Relaxed structures: P-4m2 HgCdTe2(100) [zincblende (110)] on P2/c MgWO4(11-1)

3 cells of HgCdTe2(100) on 2 of MgWO4(11-1), with [001] along [101]; the film is strained by +3.0% and −4.9% in the plane and +0.2% along its normal. The learned potential PET-MAD placed the film on the substrate, for up to three pairs of terminations. DFT then relaxed up to 6 Å on each side of the interface, with the rest of the substrate held and the rest of the film rigid, and the same atoms of each slab alone.

The interface (15 Cd, 15 Hg, 28 Mg, 112 O, 30 Te and 28 W atoms), relaxed in r2SCAN+rVV10:
228
Lattice="6.7404 0 0 -0.3543 13.1814 0 0 0 56" pbc="T T F"
O 6.048 5.071 6.525
O 3.494 5.182 6.544
O 2.5 11.661 6.525
O -0.053 11.772 6.544
O 5.245 0.615 6.773
O 1.698 7.206 6.773
Mg 3.321 0.493 7.305
O 1.34 1.026 7.332
O 3.658 2.734 7.3
Mg 6.514 7.084 7.305
O 4.533 7.616 7.332
O 0.111 9.324 7.3
W 5.015 4.012 7.531
W 1.467 10.602 7.531
W 3.065 6.537 7.626
W 6.258 13.128 7.626
Mg 1.688 3.04 7.883
Mg 4.881 9.631 7.883
O 6.362 3.006 8.212
O 2.814 9.597 8.212
O 1.801 4.996 8.498
O 4.994 11.587 8.498
O 4.561 5.107 8.869
O 1.014 11.698 8.869
O 3.582 0.327 9.339
O 0.035 6.917 9.339
O 6.269 0.431 9.482
O 2.722 7.022 9.482
O 1.852 2.356 9.792
O 5.045 8.946 9.792
Mg 6.566 2.302 10.224
Mg 3.018 8.893 10.224
W 1.45 5.566 10.27
W 4.643 12.157 10.27
O 4.554 2.744 10.411
O 1.007 9.335 10.411
O 0.089 4.425 10.547
O 3.282 11.015 10.547
W 3.21 1.598 10.694
W 6.403 8.189 10.694
Mg 4.818 4.832 10.818
Mg 1.271 11.423 10.818
O 2.783 4.796 11.179
O 5.976 11.387 11.179
O 1.838 0.156 11.454
O 5.031 6.747 11.454
O 4.546 0.265 11.609
O 0.999 6.855 11.609
O 0.066 2.059 12.275
O 3.259 8.65 12.275
O 2.771 2.172 12.464
O 5.963 8.763 12.464
O 5.022 4.12 12.724
O 1.475 10.711 12.724
W 1.418 0.711 13.213
Mg 3.015 4.068 13.176
W 4.611 7.302 13.213
Mg 6.208 10.659 13.176
O 1.007 4.491 13.342
O 4.2 11.082 13.342
O 3.249 6.165 13.474
O -0.299 12.756 13.474
W 6.385 3.355 13.604
Mg 1.241 6.589 13.641
W 2.838 9.945 13.604
Mg 4.434 13.179 13.641
O 5.974 6.536 14.092
O 2.427 13.127 14.092
O 5.033 1.894 14.352
O 1.485 8.484 14.352
O 0.997 2.007 14.541
O 4.19 8.597 14.541
O 3.259 3.804 15.183
O 6.452 10.395 15.183
O 5.963 3.918 15.372
O 2.416 10.508 15.372
O 1.475 5.865 15.632
O 4.668 12.456 15.632
W 4.611 2.456 16.12
Mg 6.208 5.813 16.084
W 1.064 9.047 16.12
Mg 2.66 12.404 16.084
O 4.2 6.236 16.25
O 0.653 12.827 16.25
O 3.249 1.32 16.382
O 6.442 7.91 16.382
Mg 1.241 1.743 16.549
W 2.838 5.1 16.512
Mg 4.434 8.334 16.549
W 6.031 11.691 16.512
O 5.974 1.691 17
O 2.427 8.281 17
O 1.485 3.639 17.26
O 4.679 10.229 17.26
O 4.19 3.752 17.449
O 0.642 10.342 17.449
O 6.452 5.55 18.091
O 2.905 12.14 18.091
O 2.416 5.663 18.279
O 5.609 12.253 18.279
O 1.475 1.02 18.54
O 4.668 7.611 18.54
Mg 6.208 0.968 18.991
W 1.064 4.202 19.028
Mg 2.66 7.558 18.991
W 4.257 10.792 19.028
O 4.2 1.391 19.158
O 0.653 7.981 19.158
O 6.442 3.065 19.29
O 2.894 9.656 19.29
W 2.838 0.254 19.419
W 6.031 6.845 19.419
Mg 4.434 3.488 19.456
Mg 0.887 10.079 19.456
O 2.427 3.436 19.908
O 5.62 10.027 19.908
O 4.678 5.384 20.168
O 1.131 11.975 20.168
O 0.642 5.497 20.357
O 3.836 12.088 20.357
O 6.431 0.694 21.025
O 2.919 7.296 21.008
O 2.4 0.812 21.18
O 5.621 7.416 21.182
O 4.663 2.758 21.464
O 1.121 9.361 21.458
Mg 2.655 2.697 21.931
Mg 5.827 9.316 21.862
W 0.653 12.547 21.904
W 4.302 5.958 21.953
O 0.632 3.11 22.066
O 3.821 9.731 22.107
O 2.958 4.805 22.225
O 6.053 11.403 22.214
W 2.464 8.564 22.324
W 6 2.013 22.39
Mg 0.962 5.239 22.368
Mg 4.038 11.844 22.398
O 5.685 5.196 22.792
O 2.009 11.803 22.841
O 4.575 0.563 23.12
O 1.225 7.125 23.107
O 0.587 0.627 23.285
O 3.908 7.237 23.279
O 6.107 9.068 23.842
O 2.823 2.447 23.938
O 5.622 2.598 24.129
O 2.102 9.141 24.126
O 1.218 4.498 24.33
O 4.253 11.1 24.494
Mg 5.971 4.53 24.69
Mg 2.191 11.058 24.742
W 4.087 1.063 24.903
W 0.925 7.647 24.967
Mg 0.652 0.092 25.183
O 4.041 4.972 25.172
O 6.241 6.537 25.165
W 5.556 10.084 25.218
W 2.636 3.849 25.288
O 0.253 11.334 25.275
O 2.361 13.105 25.303
Mg 4.233 7.026 25.356
O 5.523 0.403 25.695
O 2.254 6.888 25.803
O 4.522 8.883 26.048
O 3.739 2.399 26.129
O 0.444 8.925 26.178
O 1.834 3.949 26.84
Te 5.582 6.395 28.32
Te 5.513 11.061 28.304
Te 5.919 2.151 28.363
Cd 0.256 8.741 28.637
Cd 0.727 4.391 28.81
Cd 0.636 0.021 29.22
Hg 4.408 2.239 30.661
Hg 4.254 6.577 30.727
Te 2.248 8.634 30.661
Hg 4.044 10.767 30.734
Te 2.547 4.331 30.868
Te 2.4 13.098 30.911
Te 5.906 2.109 33.077
Cd 0.845 4.34 33.075
Te 5.788 6.503 33.077
Cd 0.727 8.734 33.075
Te 5.67 10.896 33.077
Cd 0.609 13.128 33.075
Hg 4.281 2.176 35.387
Te 2.457 4.331 35.382
Hg 4.163 6.57 35.387
Te 2.338 8.725 35.382
Hg 4.045 10.964 35.387
Te 2.22 13.119 35.382
Te 5.906 2.109 37.694
Cd 0.845 4.34 37.692
Te 5.788 6.503 37.694
Cd 0.727 8.734 37.692
Te 5.67 10.896 37.694
Cd 0.609 13.128 37.692
Hg 4.281 2.176 40.004
Te 2.457 4.331 39.999
Hg 4.163 6.57 40.004
Te 2.338 8.725 39.999
Hg 4.045 10.964 40.004
Te 2.22 13.119 39.999
Te 5.906 2.109 42.311
Cd 0.845 4.34 42.309
Te 5.788 6.503 42.311
Cd 0.727 8.734 42.309
Te 5.67 10.896 42.311
Cd 0.609 13.128 42.309
Hg 4.281 2.176 44.621
Te 2.457 4.331 44.616
Hg 4.163 6.57 44.621
Te 2.338 8.725 44.616
Hg 4.045 10.964 44.621
Te 2.22 13.119 44.616
Te 5.976 2.143 46.885
Te 5.858 6.537 46.885
Te 5.74 10.931 46.885
Cd 0.949 4.374 47.02
Cd 0.831 8.768 47.02
Cd 0.713 13.162 47.02
Hg 3.834 2.219 48.606
Hg 3.716 6.613 48.606
Hg 3.598 11.006 48.606
Te 2.332 4.361 49.466
Te 2.214 8.755 49.466
Te 2.096 13.148 49.466

The strained slab of P-4m2 HgCdTe2(100) [zincblende (110)] alone (15 Cd, 15 Hg and 30 Te atoms), relaxed in r2SCAN+rVV10:
60
Lattice="6.7404 0 0 -0.3543 13.1814 0 0 0 34.56" pbc="T T F"
Te 5.738 2.166 6.662
Te 5.62 6.56 6.662
Te 5.502 10.954 6.662
Cd 0.471 0.011 7.539
Cd 0.352 4.404 7.539
Cd 0.234 8.798 7.539
Hg 4.361 2.166 9.079
Hg 4.243 6.56 9.079
Hg 4.125 10.954 9.079
Te 2.486 4.332 9.274
Te 2.368 8.726 9.274
Te 2.25 13.12 9.274
Te 5.849 2.144 11.518
Cd 0.788 4.376 11.516
Te 5.731 6.538 11.518
Cd 0.669 8.769 11.516
Te 5.612 10.932 11.518
Cd 0.551 13.163 11.516
Hg 4.224 2.212 13.829
Te 2.399 4.367 13.824
Hg 4.106 6.605 13.829
Te 2.281 8.76 13.824
Hg 3.988 10.999 13.829
Te 2.163 13.154 13.824
Te 5.849 2.144 16.136
Cd 0.788 4.376 16.133
Te 5.731 6.538 16.136
Cd 0.669 8.769 16.133
Te 5.612 10.932 16.136
Cd 0.551 13.163 16.133
Hg 4.224 2.212 18.445
Te 2.399 4.367 18.441
Hg 4.106 6.605 18.445
Te 2.281 8.76 18.441
Hg 3.988 10.999 18.445
Te 2.163 13.154 18.441
Te 5.849 2.144 20.752
Cd 0.788 4.376 20.75
Te 5.731 6.538 20.752
Cd 0.669 8.769 20.75
Te 5.612 10.932 20.752
Cd 0.551 13.163 20.75
Hg 4.224 2.212 23.062
Te 2.399 4.367 23.058
Hg 4.106 6.605 23.062
Te 2.281 8.76 23.058
Hg 3.988 10.999 23.062
Te 2.163 13.154 23.058
Te 5.919 2.179 25.327
Te 5.801 6.572 25.327
Te 5.683 10.966 25.327
Cd 1.01 0.016 25.461
Cd 0.891 4.41 25.461
Cd 0.773 8.804 25.461
Hg 3.777 2.254 27.048
Hg 3.659 6.648 27.048
Hg 3.541 11.042 27.048
Te 2.393 0.003 27.908
Te 2.274 4.396 27.908
Te 2.156 8.79 27.908

The interface (15 Cd, 15 Hg, 28 Mg, 112 O, 30 Te and 28 W atoms), relaxed in r2SCAN+rVV10:
228
Lattice="6.7404 0 0 -0.3543 13.1814 0 0 0 57.6" pbc="T T F"
O 6.048 5.071 7.251
O 3.494 5.182 7.269
O 2.5 11.661 7.251
O -0.053 11.772 7.269
O 5.245 0.615 7.498
O 1.698 7.206 7.498
Mg 3.321 0.493 8.03
O 3.658 2.734 8.025
Mg 6.514 7.084 8.03
O 0.111 9.324 8.025
O 1.34 1.026 8.057
O 4.533 7.616 8.057
W 5.015 4.012 8.256
W 1.467 10.602 8.256
W 3.065 6.537 8.351
W 6.258 13.128 8.351
Mg 1.688 3.04 8.608
Mg 4.881 9.631 8.608
O 6.362 3.006 8.937
O 2.814 9.597 8.937
O 1.801 4.996 9.223
O 4.994 11.587 9.223
O 4.561 5.107 9.594
O 1.014 11.698 9.594
O 3.582 0.327 10.064
O 0.035 6.917 10.064
O 6.269 0.431 10.207
O 2.722 7.022 10.207
O 1.852 2.356 10.517
O 5.045 8.946 10.517
Mg 6.566 2.302 10.949
Mg 3.018 8.893 10.949
W 1.45 5.566 10.995
W 4.643 12.157 10.995
O 4.554 2.744 11.136
O 1.007 9.335 11.136
O 0.089 4.425 11.272
O 3.282 11.015 11.272
W 3.21 1.598 11.419
W 6.403 8.189 11.419
Mg 4.818 4.832 11.543
Mg 1.271 11.423 11.543
O 2.783 4.796 11.904
O 5.976 11.387 11.904
O 1.838 0.156 12.179
O 5.031 6.747 12.179
O 4.546 0.265 12.335
O 0.999 6.855 12.335
O 0.066 2.059 13.001
O 3.259 8.65 13.001
O 2.771 2.172 13.189
O 5.963 8.763 13.189
O 5.022 4.12 13.449
O 1.475 10.711 13.449
W 1.418 0.711 13.938
Mg 3.015 4.068 13.901
W 4.611 7.302 13.938
Mg 6.208 10.659 13.901
O 1.007 4.491 14.067
O 4.2 11.082 14.067
O 3.249 6.165 14.199
O -0.299 12.756 14.199
W 6.385 3.355 14.329
W 2.838 9.945 14.329
Mg 1.241 6.589 14.366
Mg 4.434 13.179 14.366
O 5.974 6.536 14.817
O 2.427 13.127 14.817
O 5.033 1.894 15.078
O 1.485 8.484 15.078
O 0.997 2.007 15.266
O 4.19 8.597 15.266
O 3.259 3.804 15.908
O 6.452 10.395 15.908
O 5.963 3.918 16.097
O 2.416 10.508 16.097
O 1.475 5.865 16.357
O 4.668 12.456 16.357
W 4.611 2.456 16.846
Mg 6.208 5.813 16.809
W 1.064 9.047 16.846
Mg 2.66 12.404 16.809
O 4.2 6.236 16.975
O 0.653 12.827 16.975
O 3.249 1.32 17.107
O 6.442 7.91 17.107
W 2.838 5.1 17.237
W 6.031 11.691 17.237
Mg 1.241 1.743 17.274
Mg 4.434 8.334 17.274
O 5.974 1.691 17.725
O 2.427 8.281 17.725
O 1.485 3.639 17.985
O 4.679 10.229 17.985
O 4.19 3.752 18.174
O 0.642 10.342 18.174
O 6.452 5.55 18.816
O 2.905 12.14 18.816
O 2.416 5.663 19.005
O 5.609 12.253 19.005
O 1.475 1.02 19.265
O 4.668 7.611 19.265
Mg 6.208 0.968 19.717
Mg 2.66 7.558 19.717
W 1.064 4.202 19.753
W 4.257 10.792 19.753
O 4.2 1.391 19.883
O 0.653 7.981 19.883
O 6.442 3.065 20.015
O 2.894 9.656 20.015
W 2.838 0.254 20.145
W 6.031 6.845 20.145
Mg 4.434 3.488 20.181
Mg 0.887 10.079 20.181
O 2.427 3.436 20.633
O 5.62 10.027 20.633
O 4.678 5.384 20.893
O 1.131 11.975 20.893
O 0.642 5.497 21.082
O 3.836 12.088 21.082
O 6.462 0.702 21.734
O 2.887 7.285 21.75
O 2.427 0.823 21.904
O 5.598 7.402 21.905
O 4.662 2.769 22.179
O 1.114 9.347 22.191
Mg 2.624 2.727 22.565
W 4.204 5.955 22.633
Mg 5.847 9.283 22.669
W 0.75 12.547 22.68
O 0.619 3.14 22.827
O 3.826 9.702 22.793
O 2.862 4.812 22.938
O 6.152 11.39 22.952
W 6.002 1.972 23.051
Mg 0.849 5.256 23.132
W 2.453 8.602 23.115
Mg 4.151 11.835 23.098
O 2.131 11.788 23.525
O 5.56 5.214 23.571
O 4.77 0.537 23.839
O 1.049 7.155 23.858
O 0.712 0.643 24.006
O 3.791 7.218 24.01
O 2.889 2.469 24.528
O 6.005 9.021 24.683
O 5.651 2.551 24.851
O 2.084 9.191 24.856
O 4.412 11.12 25.046
O 1.071 4.508 25.212
Mg 2.415 11.13 25.432
Mg 5.755 4.469 25.474
W 4.474 1.056 25.708
W 0.581 7.658 25.654
W 2.388 3.481 25.912
Mg 3.882 6.691 25.91
O 2.687 13.132 25.909
O 3.803 4.748 25.997
O 5.939 6.519 26.046
W 5.808 10.428 26.006
O 0.485 11.566 25.962
Mg 1.036 0.446 26.074
O 2.017 6.995 26.449
O 5.806 0.315 26.556
O 1.352 2.316 26.792
O 3.974 2.353 26.862
O 0.264 9 26.852
O 4.962 10.378 27.519
Te 2.381 4.553 29.113
Te 2.308 8.821 29.158
Te 2.052 13.12 29.166
Hg 3.743 2.258 29.759
Hg 3.737 11.055 29.879
Hg 3.852 6.769 30.023
Cd 0.929 4.327 31.515
Cd 0.85 8.835 31.515
Cd 1.019 0.057 31.566
Te 5.879 2.175 31.569
Te 5.943 6.562 31.734
Te 5.766 10.974 31.699
Te 2.586 0.002 33.917
Hg 4.293 2.241 33.921
Te 2.468 4.396 33.917
Hg 4.175 6.635 33.921
Te 2.35 8.79 33.917
Hg 4.056 11.029 33.921
Cd 0.974 0.011 36.226
Te 5.917 2.174 36.228
Cd 0.856 4.405 36.226
Te 5.799 6.567 36.228
Cd 0.738 8.799 36.226
Te 5.681 10.961 36.228
Te 2.586 0.002 38.533
Hg 4.293 2.241 38.538
Te 2.468 4.396 38.533
Hg 4.175 6.635 38.538
Te 2.35 8.79 38.533
Hg 4.056 11.029 38.538
Cd 0.974 0.011 40.843
Te 5.917 2.174 40.845
Cd 0.856 4.405 40.843
Te 5.799 6.567 40.845
Cd 0.738 8.799 40.843
Te 5.681 10.961 40.845
Te 2.586 0.002 43.15
Hg 4.293 2.241 43.155
Te 2.468 4.396 43.15
Hg 4.175 6.635 43.155
Te 2.35 8.79 43.15
Hg 4.056 11.029 43.155
Cd 0.974 0.011 45.46
Te 5.917 2.174 45.462
Cd 0.856 4.405 45.46
Te 5.799 6.567 45.462
Cd 0.738 8.799 45.46
Te 5.681 10.961 45.462
Te 2.551 4.365 47.702
Te 2.433 8.759 47.702
Te 2.315 13.153 47.702
Hg 4.429 2.2 47.902
Hg 4.311 6.594 47.902
Hg 4.193 10.988 47.902
Cd 0.546 0.05 49.455
Cd 0.428 4.444 49.455
Cd 0.309 8.838 49.455
Te 5.79 2.203 50.328
Te 5.671 6.597 50.328
Te 5.553 10.99 50.328

The strained slab of P-4m2 HgCdTe2(100) [zincblende (110)] alone (15 Cd, 15 Hg and 30 Te atoms), relaxed in r2SCAN+rVV10:
60
Lattice="6.7404 0 0 -0.3543 13.1814 0 0 0 34.56" pbc="T T F"
Te 2.471 0.032 6.669
Te 2.353 4.427 6.669
Te 2.236 8.82 6.669
Hg 3.819 2.279 7.544
Hg 3.702 6.673 7.545
Hg 3.584 11.067 7.545
Cd 1.059 0.038 9.081
Cd 0.941 4.431 9.081
Cd 0.824 8.825 9.08
Te 5.97 2.2 9.251
Te 5.853 6.594 9.252
Te 5.735 10.987 9.252
Te 2.567 0.001 11.497
Hg 4.274 2.24 11.501
Te 2.449 4.395 11.497
Hg 4.156 6.634 11.501
Te 2.331 8.789 11.497
Hg 4.038 11.028 11.501
Cd 0.956 0.01 13.806
Te 5.898 2.173 13.808
Cd 0.837 4.404 13.806
Te 5.78 6.566 13.808
Cd 0.719 8.798 13.806
Te 5.662 10.96 13.808
Te 2.567 0.001 16.114
Hg 4.274 2.24 16.119
Te 2.449 4.395 16.114
Hg 4.156 6.634 16.119
Te 2.331 8.789 16.114
Hg 4.038 11.028 16.119
Cd 0.956 0.01 18.423
Te 5.898 2.173 18.425
Cd 0.837 4.404 18.423
Te 5.78 6.566 18.425
Cd 0.719 8.798 18.423
Te 5.662 10.96 18.425
Te 2.567 0.001 20.731
Hg 4.274 2.24 20.735
Te 2.449 4.395 20.731
Hg 4.156 6.634 20.735
Te 2.331 8.789 20.731
Hg 4.038 11.028 20.735
Cd 0.956 0.01 23.04
Te 5.898 2.173 23.042
Cd 0.837 4.404 23.04
Te 5.78 6.566 23.042
Cd 0.719 8.798 23.04
Te 5.662 10.96 23.042
Te 2.533 4.364 25.283
Te 2.414 8.758 25.283
Te 2.296 13.152 25.283
Hg 4.41 2.199 25.482
Hg 4.292 6.593 25.482
Hg 4.174 10.987 25.482
Cd 0.527 0.049 27.036
Cd 0.409 4.443 27.036
Cd 0.291 8.837 27.036
Te 5.771 2.202 27.909
Te 5.653 6.596 27.909
Te 5.534 10.989 27.909
